Relaxed structures from a DFT study of interstitial Cr in ScAl7N8 (Cm)

They can include metastable forms and reference structures, such as a clean host or a free molecule. Learned potentials proposed many of the starting structures, and made any amorphous part.

A periodic cell (Al28CrN32Sc4, charge +4, atomic moments summing to 1.7 μB), relaxed in r2SCAN:
65
Lattice="-5.0116 6.3218 5.4805 5.0116 6.3218 -5.4805 -5.0257 6.3218 -5.484" pbc="T T T"
Al 0.082 11.099 -8.224
N -0.725 9.447 -7.559
N -0.559 12.626 -7.374
Al -2.456 12.662 -7.342
Al -2.715 9.512 -7.159
Al -0.094 12.509 -5.558
Al -4.751 15.849 -5.623
Al 0.003 6.383 -5.471
N 1.951 6.403 -5.523
Sc -0.028 9.473 -5.53
N 2.049 9.488 -5.517
N -2.903 12.649 -5.486
Sc -5.009 12.667 -5.49
N -2.857 15.821 -5.507
Sc -5.034 18.932 -5.464
Al -5.031 9.491 -5.419
N -3.089 9.487 -5.386
Al 2.547 7.951 -4.561
Al -2.372 14.199 -4.568
Al -2.486 7.893 -4.508
N -0.606 7.85 -4.51
N -5.608 7.969 -4.519
N -5.607 11.015 -4.517
Al -2.492 11.063 -4.492
N -0.624 11.1 -4.506
N -5.382 14.449 -4.464
N -5.692 17.157 -4.504
N -3.062 4.725 -2.766
N 1.96 4.72 -2.753
Al -4.967 7.916 -2.763
Al 0.041 7.89 -2.764
N 1.941 7.889 -2.756
Al -4.963 11.05 -2.764
Al 0.054 11.079 -2.771
N -2.954 14.241 -2.753
Al 0.024 4.779 -2.727
N -3.066 7.915 -2.692
N -3.06 11.042 -2.676
Al -4.809 14.132 -2.652
N -5.619 9.485 -2.014
Al -2.492 6.318 -1.856
N -0.602 6.334 -1.923
Al -7.482 9.489 -1.944
N -0.58 12.635 -1.924
Al -2.396 3.191 -1.828
N -0.48 3.184 -1.814
Al -2.398 9.465 -1.81
N -0.486 9.488 -1.833
Al -7.436 12.632 -1.845
N -5.523 12.638 -1.834
Al -2.457 12.629 -1.849
N -3.132 6.211 -0.068
Sc -5.148 9.582 -0.083
N -7.975 12.658 -0.021
N -2.951 9.443 0.131
Al -2.47 4.721 0.913
Al -3.359 7.732 0.865
Al -7.423 11.129 0.932
Al -2.662 11.221 0.88
N -5.371 7.788 0.952
N -5.546 11.218 0.989
Cr -1.548 9.232 1.664
N -3.061 4.774 2.722
N -3.027 7.943 2.712
Al -5.033 7.901 2.83

A periodic cell (Al28CrN32Sc4, charge +2, atomic moments summing to 1.7 μB), relaxed in r2SCAN:
65
Lattice="-5.0116 6.3218 5.4805 5.0116 6.3218 -5.4805 -5.0257 6.3218 -5.484" pbc="T T T"
Al 0.091 11.13 -8.199
N -0.66 9.495 -7.46
Al -2.426 12.673 -7.325
N -0.525 12.665 -7.319
Al -2.683 9.494 -7.134
Sc -4.993 6.324 -5.487
N -2.923 6.343 -5.492
Al -0.02 6.376 -5.482
N 1.929 6.451 -5.545
Sc 0.015 9.496 -5.508
N 2.092 9.497 -5.512
Al -0.019 12.618 -5.482
Sc -4.994 12.669 -5.487
N -2.923 12.651 -5.493
Al -4.931 15.819 -5.528
N -3.012 15.818 -5.489
Al -5.035 9.497 -5.424
N -3.09 9.497 -5.369
Al -2.43 14.228 -4.57
Al -2.468 7.901 -4.503
N -0.594 7.851 -4.499
N -5.602 7.987 -4.497
Al 2.559 7.962 -4.549
N -5.602 11.006 -4.497
Al -2.468 11.094 -4.504
N -0.594 11.142 -4.5
N -5.648 14.341 -4.489
N -5.649 17.296 -4.492
N -3.045 4.733 -2.766
N 1.983 4.753 -2.766
N -3.042 14.261 -2.765
Al 0.039 4.774 -2.747
Al -4.974 7.937 -2.74
N -3.064 7.924 -2.695
Al 0.048 7.902 -2.749
N 1.951 7.902 -2.744
Al -4.974 11.055 -2.739
N -3.064 11.069 -2.696
Al 0.048 11.092 -2.75
Al -4.917 14.183 -2.716
N -5.628 9.496 -1.951
Al -2.479 6.313 -1.878
N -0.594 6.331 -1.941
Al -7.508 9.497 -1.87
Al -2.478 12.68 -1.879
N -0.593 12.662 -1.94
Al -2.402 3.176 -1.846
N -0.468 3.174 -1.828
Al -2.403 9.497 -1.827
N -0.502 9.497 -1.835
Al -7.437 12.641 -1.843
N -5.536 12.648 -1.839
N -3.082 6.223 -0.063
Sc -5.006 9.497 -0.023
N -2.899 9.498 0.062
Al -2.599 7.709 0.833
Al -2.601 11.286 0.828
Al -2.452 4.711 0.932
Al -7.442 11.087 0.911
N -5.551 7.813 0.965
N -5.551 11.18 0.966
Cr -1.707 9.496 1.835
N -3.061 4.769 2.736
Al -4.973 7.897 2.734
N -3.03 7.917 2.718

A periodic cell (Al28CrN32Sc4, charge +2, atomic moments summing to 3.3 μB), relaxed in r2SCAN:
65
Lattice="-5.0116 6.3218 5.4805 5.0116 6.3218 -5.4805 -5.0257 6.3218 -5.484" pbc="T T T"
Al 0.112 11.155 -8.205
N -0.654 9.496 -7.492
Al -2.432 12.672 -7.313
N -0.528 12.668 -7.318
Al -2.696 9.488 -7.173
Al -4.875 15.822 -5.572
N -2.909 6.342 -5.481
Sc -4.98 6.371 -5.512
Al -0.031 6.375 -5.48
N 1.915 6.446 -5.532
Sc -0.003 9.497 -5.522
N 2.068 9.497 -5.507
Sc -4.986 12.63 -5.508
Al -0.028 12.619 -5.479
N -2.914 12.65 -5.483
N -2.988 15.818 -5.488
Al -5.031 9.498 -5.424
N -3.081 9.496 -5.388
Al -2.426 14.221 -4.561
Al -2.466 7.905 -4.502
N -0.594 7.855 -4.503
N -5.613 8 -4.492
Al 2.548 7.963 -4.547
N -5.613 10.996 -4.492
Al -2.467 11.088 -4.503
N -0.595 11.138 -4.504
N -5.613 14.285 -4.513
N -5.607 17.365 -4.52
Cr -6.581 15.826 -3.749
N -3.035 4.736 -2.755
Al 0.046 7.9 -2.756
Al 0.044 11.092 -2.757
N -3.036 14.258 -2.755
Al 0.017 4.779 -2.736
N 1.941 4.769 -2.729
Al -4.978 7.941 -2.739
N -3.07 7.93 -2.694
N 1.949 7.901 -2.738
Al -4.978 11.051 -2.739
N -3.072 11.062 -2.695
Al -4.902 14.163 -2.723
Al -2.485 6.326 -1.865
N -0.614 6.342 -1.949
Al -7.495 9.495 -1.874
N -5.623 9.496 -1.944
N -0.62 12.647 -1.949
Al -2.488 12.666 -1.867
Al -2.409 3.175 -1.834
N -0.486 3.174 -1.82
Al -2.398 9.496 -1.825
N -0.496 9.496 -1.846
Al -7.444 12.637 -1.831
N -5.54 12.646 -1.839
N -3.092 6.23 -0.048
Sc -4.995 9.497 -0.02
N -2.875 9.497 0.072
Al -2.463 4.709 0.934
Al -2.64 7.71 0.879
Al -7.436 11.093 0.92
Al -2.639 11.287 0.867
N -5.548 7.818 0.968
N -5.546 11.175 0.968
N -3.063 4.766 2.743
Al -5 7.888 2.746
N -3.082 7.889 2.761

A periodic cell (Al28CrN32Sc4), relaxed in r2SCAN:
65
Lattice="-5.0116 6.3218 5.4805 5.0116 6.3218 -5.4805 -5.0257 6.3218 -5.484" pbc="T T T"
Al 0.01 11.05 -8.188
N -0.637 9.49 -7.42
Al -2.587 15.658 -7.392
Al -2.511 9.502 -7.33
Al -2.432 12.617 -7.307
N -0.523 12.634 -7.295
N -3.014 9.469 -5.47
Sc 0.006 9.454 -5.484
Sc -5.004 12.629 -5.461
N -2.935 12.633 -5.487
Al -4.983 15.812 -5.472
N -3.018 15.813 -5.473
Al -4.969 9.472 -5.438
N 2.083 9.466 -5.448
Al 2.571 7.881 -4.554
N -0.566 7.77 -4.51
Al -2.434 7.868 -4.547
N -5.584 7.968 -4.499
N -5.571 10.953 -4.473
Al -2.445 11.07 -4.542
N -0.557 11.139 -4.498
Al -2.44 14.213 -4.549
N -5.565 14.33 -4.508
N -5.553 17.306 -4.488
Al 0.018 7.835 -2.755
N 1.912 7.803 -2.767
Al 0.035 4.746 -2.721
N 1.954 4.753 -2.736
Al -4.975 7.901 -2.732
N -3.051 7.902 -2.726
Al -4.953 11.026 -2.696
N -3.048 11.041 -2.735
Al 0.066 11.083 -2.744
N -3.047 14.249 -2.722
Al -4.959 14.272 -2.75
N -3.109 4.721 -2.625
N -5.699 9.404 -1.967
N -0.624 6.306 -1.911
N -0.461 9.47 -1.855
Al -2.486 12.636 -1.855
N -0.597 12.642 -1.95
N -5.57 12.741 -1.894
Al -7.504 12.799 -1.928
Al -2.42 3.149 -1.782
N -0.516 3.156 -1.795
Al -2.499 6.324 -1.8
Al -2.387 9.483 -1.848
Cr -6.519 11.059 -0.903
Al -4.974 6.324 0.037
N -3.01 6.331 0.044
Sc -4.91 9.486 -0.018
N -2.828 9.497 -0.03
Sc -9.992 12.641 -0.021
N -7.918 12.608 -0.032
Al -4.945 12.589 0.005
N -3.007 12.627 -0.004
Al -2.418 7.94 0.92
Al -2.416 11.053 0.935
Al -2.422 4.72 0.954
N -5.596 7.802 0.979
Al -7.546 11.051 1.108
N -5.654 11.129 1.057
Al -5.012 7.908 2.725
N -3.111 7.97 2.699
N -3.021 4.763 2.777

A periodic cell (Al28CrN32Sc4, charge -2, atomic moments summing to 1.7 μB), relaxed in r2SCAN:
65
Lattice="-5.0116 6.3218 5.4805 5.0116 6.3218 -5.4805 -5.0257 6.3218 -5.484" pbc="T T T"
N -1.343 11.849 -9.242
Al 0.131 11.236 -8.175
N -0.653 9.54 -7.557
Al -2.284 12.526 -7.512
Al -2.594 9.455 -7.379
N -0.355 12.777 -7.131
Al -4.693 15.756 -5.721
Sc -0.052 9.46 -5.567
Sc -4.929 12.63 -5.584
N -2.846 12.589 -5.553
N -2.777 15.685 -5.579
Al -4.965 9.45 -5.486
N -3.015 9.452 -5.49
N 2.039 9.459 -5.47
Sc -5.111 18.669 -5.348
N -0.636 7.795 -4.568
Al 2.606 7.845 -4.579
Al -2.507 7.86 -4.552
N -5.543 7.98 -4.552
N -5.574 10.967 -4.56
Al -2.431 11.047 -4.581
Al -2.394 14.116 -4.581
N -5.534 14.304 -4.62
N -0.546 11.116 -4.503
Cr -6.143 16.218 -4.121
Al 0.059 7.818 -2.842
N 1.973 7.837 -2.788
Al -4.941 7.928 -2.779
N -3.057 11.041 -2.762
Al -4.96 11.053 -2.806
Al -4.954 14.239 -2.827
N -3.071 14.215 -2.773
N -2.967 4.744 -2.654
Al -0.188 4.71 -2.688
N -3.051 7.943 -2.722
Al 0.045 11.031 -2.742
N 1.628 4.698 -2.548
N -0.676 6.352 -1.974
Al -7.426 9.415 -1.959
N -0.471 9.386 -1.989
N -5.577 9.502 -2.026
Al -2.526 12.617 -1.856
N -0.653 12.557 -1.882
N -5.589 12.65 -1.925
Al -2.47 3.117 -1.8
N -0.599 3.079 -1.797
Al -2.513 6.377 -1.792
Al -2.378 9.501 -1.8
Al -7.501 12.591 -1.826
Al -5.126 12.651 -0.073
N -3.228 12.725 -0.097
Sc -5.079 9.411 -0.041
N -7.965 12.596 0.002
Al -4.919 6.326 0.124
N -2.991 6.33 0.074
N -2.954 9.554 0.061
Al -2.43 4.707 0.919
Al -7.576 11.003 0.926
N -5.595 11.127 0.949
Al -2.467 7.911 1.002
N -5.548 7.774 1.082
Al -2.973 11.269 1.064
N -3.053 4.704 2.735
Al -5.013 7.813 2.84
N -3.128 7.802 2.808

A periodic cell (Al28CrN32Sc4, charge -4), relaxed in r2SCAN:
65
Lattice="-5.0116 6.3218 5.4805 5.0116 6.3218 -5.4805 -5.0257 6.3218 -5.484" pbc="T T T"
N -1.331 11.896 -9.121
Al 0.131 11.265 -8.13
Al -2.545 9.488 -7.57
N -0.577 9.578 -7.545
Al -2.263 12.539 -7.505
Al 2.511 9.441 -7.257
N -0.297 12.859 -7.082
Al -4.697 15.72 -5.771
Sc -0.072 9.459 -5.578
N -2.796 12.593 -5.56
N -2.772 15.66 -5.602
Al -4.937 9.45 -5.51
N -2.98 9.454 -5.529
N 2.032 9.445 -5.444
Sc -5.176 18.634 -5.313
N -5.458 14.243 -4.705
Al -2.507 7.846 -4.588
N -0.633 7.763 -4.591
Al 2.609 7.825 -4.568
N -5.545 8 -4.556
N -5.571 10.959 -4.577
Al -2.413 11.046 -4.604
Al -2.403 14.114 -4.571
N -0.533 11.134 -4.495
Cr -6.049 16.174 -4.117
Al 0.048 7.809 -2.866
Al -4.969 14.269 -2.877
N 1.966 7.846 -2.784
Al -4.933 7.955 -2.789
N -3.049 7.965 -2.757
N -3.065 11.041 -2.785
Al -4.968 11.077 -2.828
N -3.078 14.209 -2.759
Al -0.247 4.727 -2.71
Al 0.04 11.042 -2.734
N -2.955 4.758 -2.605
N 1.548 4.778 -2.492
N -0.723 6.377 -2
Al -7.421 9.417 -1.965
N -0.484 9.383 -2.041
N -5.578 9.529 -2.04
N -0.682 12.548 -1.872
N -5.6 12.665 -1.93
N -0.628 3.084 -1.794
Al -2.541 6.408 -1.771
Al -2.383 9.504 -1.809
Al -7.523 12.589 -1.799
Al -2.543 12.601 -1.844
Sc 0.148 6.268 -0.164
Al -5.112 12.609 -0.067
N -3.21 12.664 -0.065
Sc -5.069 9.405 -0.044
N -2.962 9.514 0.022
N -8.005 12.58 0.012
N -2.976 6.347 0.114
Al -4.899 6.356 0.165
Al -2.426 4.707 0.923
Al -7.666 10.976 0.944
N -5.662 11.1 0.934
N -5.563 7.796 1.112
Al -2.429 7.956 1.07
Al -2.859 11.174 1.131
N -3.055 4.701 2.744
N -3.19 7.757 2.848
Al -5.043 7.807 2.871

A periodic cell (Al28CrN32Sc4, charge -4, atomic moments summing to 1.5 μB), relaxed in r2SCAN:
65
Lattice="-5.0116 6.3218 5.4805 5.0116 6.3218 -5.4805 -5.0257 6.3218 -5.484" pbc="T T T"
N -1.421 11.852 -9.201
Al 0.202 11.333 -8.272
N -0.573 9.565 -7.592
Al -2.57 9.48 -7.543
Al -2.279 12.516 -7.513
Al 2.539 9.407 -7.243
N -0.356 12.8 -7.095
Al -4.684 15.801 -5.726
Sc -0.071 9.478 -5.606
N -2.756 15.681 -5.583
Al -4.933 9.45 -5.509
N -2.979 9.454 -5.52
N -2.821 12.6 -5.536
N 2.023 9.441 -5.444
Sc -5.121 18.686 -5.277
N -0.617 7.802 -4.584
Al 2.591 7.81 -4.573
Al -2.492 7.852 -4.578
N -5.571 8.015 -4.565
N -5.564 10.973 -4.587
Al -2.42 11.047 -4.594
Al -2.391 14.121 -4.567
N -5.503 14.291 -4.642
N -0.537 11.121 -4.495
Cr -6.125 16.194 -4.098
Al 0.056 7.831 -2.856
N 1.965 7.836 -2.778
Al -4.917 7.878 -2.817
Al -4.958 11.043 -2.83
N -3.059 11.032 -2.779
Al -4.942 14.238 -2.842
N -3.063 14.196 -2.761
Al -0.284 4.722 -2.668
N -3.031 7.966 -2.739
Al 0.049 11.041 -2.723
N -2.861 4.715 -2.578
N 1.519 4.767 -2.44
N -5.568 9.486 -2.055
N -0.708 6.402 -1.978
Al -7.415 9.404 -1.965
N -0.474 9.391 -2.004
N -5.581 12.642 -1.952
N -0.674 12.54 -1.877
N -0.609 3.051 -1.787
Al -2.529 6.399 -1.779
Al -2.378 9.505 -1.803
Al -7.497 12.579 -1.833
Al -2.535 12.591 -1.832
Sc 0.128 6.308 -0.139
Sc -5.09 9.408 -0.054
Al -5.153 12.634 -0.076
N -3.256 12.685 -0.083
N -2.973 9.541 0.027
N -7.888 12.602 -0.034
Al -4.916 6.336 0.144
N -2.99 6.345 0.097
Al -2.427 4.701 0.911
Al -7.659 11.025 0.961
N -5.595 11.111 0.951
N -5.549 7.787 1.098
Al -2.469 7.953 1.058
Al -3.006 11.2 1.146
N -3.042 4.689 2.729
N -3.177 7.748 2.831
Al -5.034 7.787 2.865

A periodic cell (Al28CrN32Sc4, charge +6), relaxed in r2SCAN:
65
Lattice="-5.0116 6.3218 5.4805 5.0116 6.3218 -5.4805 -5.0257 6.3218 -5.484" pbc="T T T"
Al 0.161 11.136 -8.145
N -0.759 9.47 -7.632
Al -2.464 12.645 -7.329
N -0.554 12.62 -7.347
Al -2.773 9.47 -7.178
Al -4.632 15.792 -5.698
Al -0.061 6.441 -5.525
N 1.907 6.391 -5.521
Sc -0.082 9.47 -5.526
N 1.997 9.47 -5.51
Al -0.062 12.497 -5.527
N -2.95 12.635 -5.479
N -2.765 15.79 -5.493
Al -5.038 9.47 -5.405
N -3.091 9.471 -5.391
Al 2.523 7.919 -4.565
N -0.639 7.849 -4.5
N -5.622 7.948 -4.517
Al -2.514 7.891 -4.49
N -5.621 10.992 -4.516
Al -2.513 11.049 -4.489
N -0.639 11.089 -4.501
Al -2.36 14.127 -4.535
N -5.525 14.484 -4.493
N -5.524 17.098 -4.492
Cr -6.421 15.79 -3.908
N -3.005 4.717 -2.758
Al -4.966 7.9 -2.769
Al 0.039 7.87 -2.768
N 1.933 7.862 -2.755
Al -4.966 11.038 -2.768
Al 0.04 11.072 -2.77
N -3.006 14.223 -2.756
N 1.94 4.695 -2.721
N -3.073 7.915 -2.667
N -3.073 11.025 -2.665
Al -4.85 14.126 -2.663
Al -0.033 4.744 -2.632
Al -7.475 9.469 -2.002
N -5.62 9.469 -2.037
N -0.612 6.324 -1.912
N -5.564 12.641 -1.866
N -0.609 12.617 -1.912
Al -2.415 3.149 -1.802
N -0.513 3.148 -1.79
Al -2.49 6.338 -1.826
Al -2.398 9.47 -1.794
N -0.48 9.471 -1.824
Al -7.474 12.616 -1.848
Al -2.487 12.602 -1.827
Sc -5.279 9.47 -0.105
N -3.107 6.225 -0.04
Sc -0.029 6.325 0.011
N -7.961 12.626 0.003
Sc -0.029 12.615 0.011
N -2.928 9.47 0.199
Al -2.488 4.699 0.916
Al -3.307 7.742 0.925
Al -7.37 11.132 0.944
Al -3.304 11.197 0.927
N -5.375 7.742 0.98
N -5.375 11.197 0.982
N -3.079 4.756 2.726
Al -5.044 7.875 2.847
N -3.069 7.924 2.757

A periodic cell (Al28CrN32Sc4, charge +6, atomic moments summing to 1.7 μB), relaxed in r2SCAN:
65
Lattice="-5.0116 6.3218 5.4805 5.0116 6.3218 -5.4805 -5.0257 6.3218 -5.484" pbc="T T T"
Al 0.145 11.128 -8.177
N -0.757 9.47 -7.62
Al -2.464 12.635 -7.326
N -0.551 12.619 -7.348
Al -2.742 9.47 -7.19
Al -4.636 15.791 -5.664
Sc -0.068 9.47 -5.552
Al -0.073 6.437 -5.529
N 1.897 6.392 -5.521
N 2.041 9.47 -5.499
Al -0.073 12.504 -5.53
N -2.942 12.63 -5.477
N -2.74 15.792 -5.501
Al -5.046 9.469 -5.41
N -3.084 9.47 -5.393
Al 2.516 7.901 -4.561
N -5.619 7.949 -4.509
Al -2.512 7.888 -4.493
N -0.629 7.861 -4.509
N -5.619 10.99 -4.509
Al -2.512 11.051 -4.493
N -0.63 11.079 -4.509
Al -2.366 14.134 -4.534
N -5.471 14.484 -4.502
N -5.472 17.098 -4.502
N -3.007 4.718 -2.752
Al -4.972 7.894 -2.759
Al 0.026 7.879 -2.768
Al -4.972 11.045 -2.759
Al 0.026 11.062 -2.769
N -3.006 14.222 -2.752
N 1.93 4.705 -2.716
N -3.067 7.915 -2.671
N 1.939 7.864 -2.749
N -3.067 11.025 -2.67
Al -4.866 14.133 -2.695
Al -0.032 4.751 -2.63
Al -7.475 9.47 -1.982
N -5.612 9.47 -2.039
N -0.617 6.336 -1.913
N -5.562 12.642 -1.867
N -0.616 12.604 -1.913
Al -2.419 3.148 -1.82
N -0.513 3.148 -1.784
Al -2.498 6.33 -1.826
Al -2.405 9.47 -1.778
N -0.47 9.47 -1.822
Al -7.475 12.627 -1.845
Al -2.498 12.61 -1.825
Sc -5.287 9.471 -0.095
N -3.115 6.226 -0.041
Sc -0.024 6.346 0.011
N -7.954 12.631 0.004
Sc -0.024 12.592 0.012
N -2.959 9.47 0.182
Al -2.496 4.716 0.919
Al -3.309 7.743 0.928
Al -7.378 11.127 0.946
Al -3.308 11.196 0.928
N -5.381 7.738 0.987
N -5.381 11.203 0.987
Cr -1.446 9.468 1.571
N -3.072 4.754 2.731
N -3.081 7.912 2.764
Al -5.043 7.867 2.851

A periodic cell (Al28CrN32Sc4, charge -3, atomic moments summing to 0.7 μB), relaxed in r2SCAN:
65
Lattice="-5.0116 6.3218 5.4805 5.0116 6.3218 -5.4805 -5.0257 6.3218 -5.484" pbc="T T T"
N -1.341 11.909 -9.16
Al 0.11 11.252 -8.153
N -0.647 9.569 -7.555
Al -2.267 12.534 -7.509
Al -2.582 9.467 -7.411
Al 2.531 9.44 -7.276
N -0.322 12.825 -7.099
Al -4.711 15.729 -5.738
Sc -0.055 9.454 -5.575
Sc -4.905 12.61 -5.607
N -2.821 12.585 -5.558
N -2.786 15.67 -5.589
Al -4.962 9.449 -5.491
N -3.007 9.454 -5.502
N 2.04 9.451 -5.463
Sc -5.151 18.627 -5.328
N -5.512 14.272 -4.669
N -0.639 7.78 -4.576
Al 2.615 7.831 -4.57
Al -2.511 7.852 -4.562
N -5.54 7.988 -4.552
N -5.576 10.958 -4.563
Al -2.421 11.046 -4.584
Al -2.395 14.115 -4.58
N -0.54 11.121 -4.496
Cr -6.114 16.203 -4.131
Al -4.974 14.269 -2.861
Al 0.052 7.81 -2.85
N 1.967 7.844 -2.785
Al -4.936 7.944 -2.78
N -3.059 11.046 -2.765
Al -4.964 11.071 -2.814
N -3.082 14.219 -2.774
Al -0.199 4.711 -2.707
N -3.048 7.953 -2.733
Al 0.042 11.034 -2.736
N -2.977 4.747 -2.64
N 1.612 4.71 -2.552
N -0.692 6.348 -1.989
Al -7.424 9.418 -1.958
N -0.476 9.382 -2.01
N -5.576 9.52 -2.03
Al -2.529 12.62 -1.857
N -0.658 12.56 -1.882
N -5.595 12.666 -1.927
N -0.608 3.084 -1.796
Al -2.524 6.383 -1.788
Al -2.373 9.505 -1.797
Al -7.508 12.592 -1.813
Al -5.12 12.634 -0.072
N -3.217 12.702 -0.091
Sc -5.067 9.402 -0.041
N -7.988 12.589 0.006
Al -4.909 6.336 0.147
N -2.983 6.329 0.089
N -2.95 9.529 0.056
Al -2.428 4.702 0.921
Al -7.618 10.986 0.928
N -5.63 11.115 0.938
Al -2.44 7.914 1.011
N -5.553 7.781 1.102
Al -2.895 11.245 1.064
N -3.055 4.706 2.739
N -3.136 7.796 2.816
Al -5.016 7.816 2.854

A periodic cell (Al28CrN32Sc4, charge -3, atomic moments summing to 2.2 μB), relaxed in r2SCAN:
65
Lattice="-5.0116 6.3218 5.4805 5.0116 6.3218 -5.4805 -5.0257 6.3218 -5.484" pbc="T T T"
N -1.438 11.865 -9.253
Al 0.188 11.322 -8.292
N -0.639 9.558 -7.58
Al -2.28 12.504 -7.529
Al -2.588 9.454 -7.384
Al 2.555 9.408 -7.257
N -0.373 12.772 -7.114
Al -4.687 15.788 -5.707
Sc -0.046 9.473 -5.598
Sc -4.919 12.642 -5.582
N -2.76 15.69 -5.574
Al -4.957 9.45 -5.487
N -3.008 9.45 -5.481
N 2.037 9.443 -5.455
N -2.844 12.589 -5.546
Sc -5.105 18.701 -5.292
N -0.626 7.82 -4.567
Al 2.598 7.812 -4.572
Al -2.498 7.85 -4.552
N -5.563 8.006 -4.553
N -5.569 10.973 -4.571
Al -2.426 11.049 -4.579
Al -2.39 14.116 -4.576
N -5.537 14.315 -4.622
N -0.542 11.109 -4.498
Cr -6.19 16.224 -4.114
Al 0.059 7.83 -2.841
N 1.965 7.831 -2.778
Al -4.917 7.874 -2.801
Al -4.956 11.042 -2.814
N -3.055 11.033 -2.764
Al -4.951 14.249 -2.834
N -3.069 14.208 -2.775
Al -0.23 4.701 -2.668
N -3.025 7.953 -2.713
Al 0.049 11.037 -2.728
N -2.882 4.706 -2.598
N 1.589 4.687 -2.513
N -0.671 6.368 -1.967
Al -7.417 9.404 -1.962
N -0.468 9.393 -1.979
N -5.565 9.482 -2.039
N -5.583 12.647 -1.957
N -0.656 12.55 -1.884
N -0.591 3.051 -1.786
Al -2.507 6.372 -1.791
Al -2.374 9.505 -1.79
Al -7.489 12.588 -1.848
Al -2.529 12.609 -1.848
Al -5.174 12.662 -0.087
N -3.275 12.731 -0.115
Sc -5.091 9.41 -0.046
N -7.878 12.607 -0.039
Al -4.925 6.32 0.125
N -2.995 6.324 0.076
N -2.963 9.555 0.062
Al -2.428 4.694 0.915
Al -2.473 7.907 1.002
Al -7.621 11.031 0.957
N -5.563 11.129 0.954
N -5.544 7.775 1.085
Al -3.051 11.275 1.072
N -3.044 4.695 2.729
Al -5.011 7.795 2.847
N -3.129 7.796 2.801

A periodic cell (Al28CrN32Sc4, charge -3, atomic moments summing to 3.6 μB), relaxed in r2SCAN:
65
Lattice="-5.0116 6.3218 5.4805 5.0116 6.3218 -5.4805 -5.0257 6.3218 -5.484" pbc="T T T"
N -1.441 11.844 -9.268
Al 0.203 11.294 -8.268
N -0.663 9.522 -7.501
Al -2.276 12.49 -7.547
Al -2.596 9.457 -7.316
N -0.368 12.762 -7.13
Al -4.663 15.939 -5.783
Sc -4.925 12.674 -5.555
N -2.733 15.671 -5.578
Al -4.959 9.448 -5.477
N 2.068 9.426 -5.457
N -3.017 9.465 -5.452
Sc -0.01 9.476 -5.546
N -2.862 12.593 -5.54
Sc -5.101 18.658 -5.34
Al 2.625 7.785 -4.576
N -5.537 7.994 -4.55
N -5.559 10.989 -4.582
Al -2.423 11.056 -4.559
Al -2.388 14.111 -4.564
N -5.59 14.347 -4.582
N -0.613 7.828 -4.55
Al -2.484 7.87 -4.544
N -0.541 11.117 -4.477
Cr -6.158 16.244 -4.101
Al 0.071 7.82 -2.835
N 1.976 7.818 -2.785
Al -4.917 7.887 -2.797
Al -4.955 11.043 -2.817
N -3.059 11.029 -2.753
Al -4.967 14.241 -2.799
N -3.083 14.212 -2.776
Al -0.213 4.698 -2.661
N -3.029 7.932 -2.715
Al 0.064 11.047 -2.687
N -2.874 4.701 -2.59
N 1.611 4.661 -2.531
N -5.573 9.485 -2.057
Al -7.424 9.405 -1.98
N -0.489 9.374 -2.002
N -5.578 12.634 -1.957
N -0.651 6.36 -1.945
Al -7.481 12.597 -1.858
N -0.668 12.583 -1.905
Al -2.442 3.079 -1.78
N -0.578 3.052 -1.784
Al -2.492 6.361 -1.797
Al -2.39 9.491 -1.783
Al -2.534 12.613 -1.85
Al -5.197 12.67 -0.082
N -3.284 12.729 -0.12
Sc -5.185 9.419 -0.05
N -3.052 9.492 0.036
N -7.822 12.658 -0.049
Al -4.931 6.309 0.119
N -2.998 6.297 0.057
Al -2.415 4.684 0.904
Al -2.53 7.882 0.948
Al -7.663 11.059 0.938
N -5.548 11.144 0.97
Al -3.08 11.248 1.032
N -5.543 7.763 1.081
N -3.025 4.703 2.703
Al -4.997 7.81 2.836
N -3.099 7.832 2.772

A periodic cell (Al28CrN32Sc4, charge -1, atomic moments summing to 2.5 μB), relaxed in r2SCAN:
65
Lattice="-5.0116 6.3218 5.4805 5.0116 6.3218 -5.4805 -5.0257 6.3218 -5.484" pbc="T T T"
N -1.32 11.788 -9.284
Al 0.132 11.225 -8.146
N -0.658 9.531 -7.535
Al -2.301 12.536 -7.49
Al -2.6 9.467 -7.333
N -0.38 12.766 -7.143
Al -4.688 15.787 -5.742
Sc -4.945 12.632 -5.559
N -2.779 15.691 -5.579
Al -4.973 9.449 -5.479
N -3.026 9.453 -5.47
Sc -0.049 9.454 -5.548
N 2.039 9.462 -5.481
N -2.874 12.604 -5.542
Sc -5.105 18.699 -5.37
N -0.64 7.791 -4.56
Al 2.596 7.857 -4.588
N -5.578 10.972 -4.558
Al -2.444 11.052 -4.57
Al -2.385 14.124 -4.572
N -5.573 14.322 -4.588
Al -2.51 7.857 -4.546
N -5.552 7.972 -4.55
N -0.56 11.117 -4.507
Cr -6.114 16.215 -4.104
Al 0.06 7.813 -2.839
N 1.975 7.832 -2.792
Al -4.944 7.926 -2.777
N -3.055 11.041 -2.751
Al 0.044 11.036 -2.751
Al -4.957 11.052 -2.801
Al -4.948 14.225 -2.798
N -3.067 14.216 -2.775
N -2.975 4.742 -2.677
Al -0.167 4.709 -2.676
N -3.055 7.936 -2.719
N 1.652 4.699 -2.552
N -0.665 6.346 -1.956
Al -7.427 9.418 -1.967
N -0.469 9.387 -1.987
N -5.577 9.5 -2.028
N -5.586 12.643 -1.918
Al -2.518 12.62 -1.857
N -0.638 12.569 -1.893
Al -2.464 3.118 -1.81
N -0.591 3.083 -1.797
Al -2.507 6.368 -1.809
Al -2.38 9.496 -1.807
Al -7.495 12.597 -1.835
Al -5.118 12.658 -0.073
N -3.22 12.731 -0.098
N -3.003 6.308 0.049
Sc -5.086 9.412 -0.049
N -7.965 12.593 -0.003
Al -4.934 6.315 0.112
N -2.949 9.545 0.062
Al -2.436 4.7 0.916
Al -7.54 11.01 0.918
Al -2.515 7.873 0.961
N -5.565 11.13 0.955
N -5.536 7.777 1.07
Al -2.995 11.269 1.054
N -3.054 4.709 2.728
Al -4.998 7.827 2.83
N -3.098 7.833 2.784
